Relaxed structures from a DFT study of these cases:
- bulk polar (Pca21) HfO2; stress-free
- bulk rock-salt VN; stress-free
- a shorted capacitor of polar (Pca21) HfO2 (111) between V-ended VN(111) electrodes; 6 cation planes thick, rock-salt VN strained to fit the film, abrupt single-domain model

They can include metastable forms, forms that only their symmetry keeps from distorting, and reference structures, such as a clean host or a free molecule. Many lattices were held, and may come from another functional. Learned potentials proposed many of the starting structures, and made any amorphous part.

A periodic stack of film and electrode (24 Hf, 28 N, 48 O and 35 V atoms), relaxed in r2SCAN+rVV10 with its third lattice vector free:
135
Lattice="-3.4706 6.1986 0 -7.2375 0 0 2.112 0.4767 30.1604" pbc="T T T"
Hf -3.92 0.048 0.002
Hf -8.894 3.218 0.138
O -3.373 2 0.526
O -7.007 3.001 0.923
O -9.049 5.263 0.851
O -0.702 0.478 1.675
O -4.574 3.751 1.939
O -6.861 6.216 2.128
O -1.871 3.228 2.284
O -5.499 1.181 2.708
Hf -3.551 2.05 2.766
Hf -7.299 2.107 2.862
Hf -8.66 5.267 2.968
Hf -5.165 5.355 3.047
O -6.933 4.101 3.475
O -1.774 1.234 3.809
O -3.231 5.112 3.868
O -4.129 2.553 4.63
O -8.073 5.836 4.908
O -6.839 2.113 5.027
O -5.35 5.331 5.19
O -1.731 3.294 5.663
Hf -7.021 4.141 5.693
Hf -3.532 4.224 5.803
Hf -1.422 1.182 5.887
Hf -5.168 1.259 5.999
O -3.177 6.212 6.416
O -5.242 3.342 6.736
O -3.225 1.012 6.802
O -7.591 4.657 7.57
O -0.829 1.753 7.84
O -3.071 4.227 7.962
O -5.349 1.241 8.126
O -5.197 5.403 8.596
Hf -3.259 6.255 8.635
Hf -6.996 6.331 8.736
Hf -4.892 3.295 8.826
Hf -1.398 3.369 8.929
O -3.182 2.124 9.352
O -6.693 3.116 9.74
O -8.71 5.457 9.675
O -0.365 0.577 10.509
O -4.301 3.867 10.768
O -6.532 6.336 10.891
O -1.578 3.347 11.053
O -5.2 1.317 11.553
Hf -3.26 2.168 11.571
Hf -7.009 2.241 11.673
Hf -8.345 5.403 11.751
Hf -4.858 5.477 11.87
O -6.642 4.219 12.293
O -1.498 1.393 12.638
O -2.901 5.226 12.64
O -3.864 2.726 13.434
O -7.647 6.02 13.674
O -6.574 2.256 13.852
O -5.038 5.462 13.995
Hf -6.718 4.309 14.542
Hf -3.278 4.327 14.623
Hf -4.891 1.341 14.736
Hf -1.031 1.295 14.727
O -1.382 3.56 14.681
O -2.814 6.28 15.053
O -2.961 1.699 15.817
O -5.056 3.478 15.75
V -0.964 4.118 17.122
V -2.917 6.009 17.091
V -3.995 0.58 17.27
V -6.139 2.423 17.256
V -3.566 3.217 17.261
V -5.514 4.941 17.266
V -1.555 1.432 17.358
N -8.637 5.621 18.38
N 0.055 1.192 18.466
N -4.59 2.053 18.516
N -1.975 2.993 18.469
N -6.66 3.856 18.48
N -3.951 4.748 18.474
N -6.016 6.456 18.544
V -6.149 2.293 19.844
V -3.418 3.271 19.836
V -0.95 4.177 19.806
V -5.61 4.994 19.838
V -2.851 5.893 19.798
V -4.175 0.547 19.87
V -1.516 1.534 19.866
N -5.045 3.503 21.007
N -4.475 6.178 20.972
N -3.094 1.723 21.115
N -0.429 2.678 21.074
N -2.491 4.401 21.138
N -7.112 5.274 21.143
N -5.698 0.863 21.172
V -1.954 2.811 22.333
V -4.173 4.748 22.324
V -5.931 6.432 22.334
V -0.169 1.144 22.352
V -4.685 2.138 22.385
V -6.495 3.771 22.368
V -1.469 5.529 22.402
N -4.147 0.547 23.562
N -6.252 2.288 23.639
N -3.576 3.204 23.592
N -0.953 4.083 23.591
N -3.044 5.845 23.607
N -1.607 1.419 23.711
N -5.643 4.957 23.683
V -5.696 0.802 24.79
V -3.175 1.66 24.918
V -0.591 2.65 24.891
V -5.127 3.437 24.877
V -2.556 4.311 24.853
V -7.188 5.293 24.91
V -4.616 6.12 24.923
N -0.112 1.09 26.186
N -4.646 2.003 26.245
N -6.717 3.757 26.242
N -4.071 4.602 26.233
N -1.508 5.563 26.184
N -2.091 2.843 26.273
N -6.131 6.39 26.325
V 1.45 0.91 27.301
V -2.487 4.375 27.45
V -0.53 2.48 27.478
V -5.19 3.51 27.508
V -7.296 5.201 27.522
V -4.551 6.04 27.53
V -3.131 1.716 27.611
O 1.028 2.157 28.925
O -5.74 4.954 28.882
O -1.252 4.633 29.26
O -3.534 1.688 29.663
O -3.47 5.801 29.907
Hf -1.45 6.601 29.945
Hf -3.06 3.639 30.14
